Relaxed structures: I41md NbAs(001) on P-62m Pd2Ge(10-10)

2 cells of NbAs(001) on 1 of Pd2Ge(10-10), with [010] along [0001]; the film is strained by +0.9% and −3.5% in the plane and +1.5% along its normal. The learned potential PET-MAD placed the film on the substrate, for up to three pairs of terminations. DFT then relaxed up to 6 Å on each side of the interface, with the rest of the substrate held and the rest of the film rigid, and the same atoms of each slab alone.

The interface (8 As, 6 Ge, 8 Nb and 12 Pd atoms), relaxed in r2SCAN+rVV10:
34
Lattice="3.4846 0 0 0 6.6682 0 0 0 34.56" pbc="T T F"
Ge 0 0.129 6.503
Pd 1.742 5.047 6.596
Pd 0 2.725 6.848
Pd 1.741 0.9 8.073
Ge 1.742 3.393 8.459
Pd 3.484 5.433 8.853
Pd 3.484 1.993 10.063
Ge 1.742 0.005 10.388
Pd 1.742 4.216 10.767
Pd 1.742 1.558 12.336
Ge 0 3.32 12.301
Pd 0 5.971 12.275
Pd 1.742 4.241 13.788
Ge 1.741 6.663 14.233
Pd 0.001 2.049 14.623
Pd 0.001 5.279 15.872
Ge 1.743 3.416 16.106
Pd 1.744 0.821 16.529
Nb 0.001 2.913 18.179
Nb 0.001 6.251 18.32
As 1.744 1.263 19.24
As 1.744 4.57 19.227
Nb 1.745 2.913 21.233
Nb 1.745 6.244 21.229
As 0.002 1.244 22.221
As 0.002 4.583 22.223
Nb 1.745 1.238 24.172
Nb 1.745 4.572 24.172
As 0.002 2.904 25.181
As 0.002 6.238 25.181
Nb 0.002 1.238 27.2
Nb 0.002 4.572 27.2
As 1.741 2.906 28.149
As 1.741 6.24 28.149

The slab of P-62m Pd2Ge(10-10) alone (6 Ge and 12 Pd atoms), relaxed in r2SCAN+rVV10:
18
Lattice="3.4846 0 0 0 6.6682 0 0 0 23.04" pbc="T T F"
Ge 0 0.129 6.535
Pd 1.742 5.047 6.627
Pd 0 2.725 6.88
Pd 1.741 0.9 8.105
Ge 1.742 3.393 8.491
Pd 3.484 5.433 8.885
Pd 3.484 1.993 10.095
Ge 1.742 0.005 10.42
Pd 1.742 4.216 10.798
Ge 0 3.324 12.338
Pd 0 5.976 12.325
Pd 1.742 1.541 12.366
Pd 1.742 4.254 13.825
Ge 1.752 0.005 14.302
Pd 3.484 2.133 14.642
Pd 0.001 5.294 15.831
Ge 1.744 3.371 16.171
Pd 1.742 0.905 16.488

The strained slab of I41md NbAs(001) alone (8 As and 8 Nb atoms), relaxed in r2SCAN+rVV10:
16
Lattice="3.4846 0 0 0 6.6682 0 0 0 23.04" pbc="T T F"
Nb 0.007 2.931 6.581
Nb 0.007 6.267 6.58
As 1.749 1.265 7.419
As 1.749 4.6 7.418
Nb 1.75 2.932 9.426
Nb 1.75 6.266 9.427
As 0.008 1.265 10.421
As 0.008 4.599 10.421
Nb 1.75 1.265 12.368
Nb 1.75 4.599 12.368
As 0.008 2.931 13.377
As 0.008 6.266 13.377
Nb 0.007 1.265 15.396
Nb 0.007 4.599 15.396
As 1.747 2.933 16.345
As 1.747 6.267 16.345

The interface (8 As, 6 Ge, 8 Nb and 12 Pd atoms), relaxed in r2SCAN+rVV10:
34
Lattice="3.4846 0 0 0 6.6682 0 0 0 35.84" pbc="T T F"
Pd 1.739 0.9 7.002
Ge 1.74 3.347 7.372
Pd 3.48 5.309 7.75
Pd 3.483 2.091 8.897
Ge 1.74 0.01 9.206
Pd 1.74 4.237 9.689
Pd 1.741 1.548 11.149
Ge 3.484 3.329 11.189
Pd 3.484 5.981 11.198
Pd 1.742 4.221 12.708
Ge 1.743 0.018 13.1
Pd 0.001 2.018 13.447
Pd 0 5.463 14.559
Ge 1.753 3.319 14.986
Pd 1.742 0.937 15.455
Pd 1.742 4.917 16.791
Ge 0 6.639 16.939
Pd 0 2.641 17.028
Nb 1.742 0.452 18.991
Nb 1.741 3.746 19.08
As 3.484 2.089 20.024
As 3.484 5.44 20.02
Nb 0.001 0.432 22.027
Nb 0.001 3.767 22.031
As 1.743 2.1 23.017
As 1.743 5.43 23.018
Nb 0.001 2.102 24.968
Nb 0.001 5.436 24.968
As 1.743 0.434 25.977
As 1.743 3.768 25.977
Nb 1.742 2.101 27.995
Nb 1.742 5.435 27.995
As 3.482 0.435 28.945
As 3.482 3.769 28.945

The slab of P-62m Pd2Ge(10-10) alone (6 Ge and 12 Pd atoms), relaxed in r2SCAN+rVV10:
18
Lattice="3.4846 0 0 0 6.6682 0 0 0 23.04" pbc="T T F"
Pd 1.739 0.9 6.532
Ge 1.74 3.347 6.902
Pd 3.48 5.309 7.28
Pd 3.483 2.091 8.427
Ge 1.74 0.01 8.736
Pd 1.74 4.237 9.219
Pd 1.741 1.548 10.678
Ge 3.484 3.329 10.719
Pd 3.484 5.981 10.728
Pd 1.742 4.213 12.263
Ge 1.742 6.667 12.614
Pd 3.484 2.001 12.957
Pd 0 5.454 14.187
Ge 1.742 3.417 14.577
Pd 1.742 0.906 14.935
Pd 0 2.705 16.171
Ge 0 0.158 16.529
Pd 1.742 5.056 16.454

The interface (8 As, 6 Ge, 8 Nb and 12 Pd atoms), relaxed in r2SCAN+rVV10:
34
Lattice="3.4846 0 0 0 6.6682 0 0 0 35.84" pbc="T T F"
Pd 3.48 1.723 7.027
Ge 1.74 6.642 7.219
Pd 1.739 4.176 7.478
Ge 3.482 3.364 9.016
Pd 3.483 5.938 9.041
Pd 1.739 1.589 9.189
Pd 1.74 4.229 10.607
Ge 1.745 6.655 11.021
Pd 3.484 2.068 11.392
Pd 3.483 5.414 12.538
Ge 1.74 3.362 12.932
Pd 1.74 0.933 13.322
Pd 1.74 4.947 14.797
Ge 3.482 0.062 14.856
Pd 3.482 2.668 14.876
Pd 1.74 0.961 16.413
Ge 1.739 3.461 16.787
Pd 3.481 5.425 17.063
Nb 1.735 1.395 18.964
Nb 1.736 4.682 19.117
As 3.478 2.997 20.009
As 3.478 6.415 19.971
Nb 3.477 1.369 22.033
Nb 3.477 4.715 22.001
As 1.734 3.049 23.003
As 1.734 6.372 23.002
Nb 3.476 3.043 24.949
Nb 3.476 6.377 24.949
As 1.734 1.375 25.958
As 1.734 4.709 25.958
Nb 1.734 3.043 27.977
Nb 1.734 6.377 27.977
As 3.473 1.377 28.926
As 3.473 4.711 28.926

The slab of P-62m Pd2Ge(10-10) alone (6 Ge and 12 Pd atoms), relaxed in r2SCAN+rVV10:
18
Lattice="3.4846 0 0 0 6.6682 0 0 0 23.04" pbc="T T F"
Pd 3.48 1.723 6.584
Ge 1.74 6.642 6.776
Pd 1.739 4.176 7.035
Ge 3.482 3.364 8.573
Pd 3.483 5.938 8.598
Pd 1.739 1.589 8.746
Pd 1.74 4.229 10.164
Ge 1.745 6.655 10.578
Pd 3.484 2.068 10.949
Pd 3.484 5.421 12.081
Ge 1.743 3.319 12.451
Pd 1.742 0.898 12.888
Pd 1.742 4.889 14.288
Ge 3.484 0.002 14.471
Pd 3.484 2.601 14.456
Pd 1.742 0.822 16
Ge 1.742 3.279 16.297
Pd 3.484 5.021 16.443
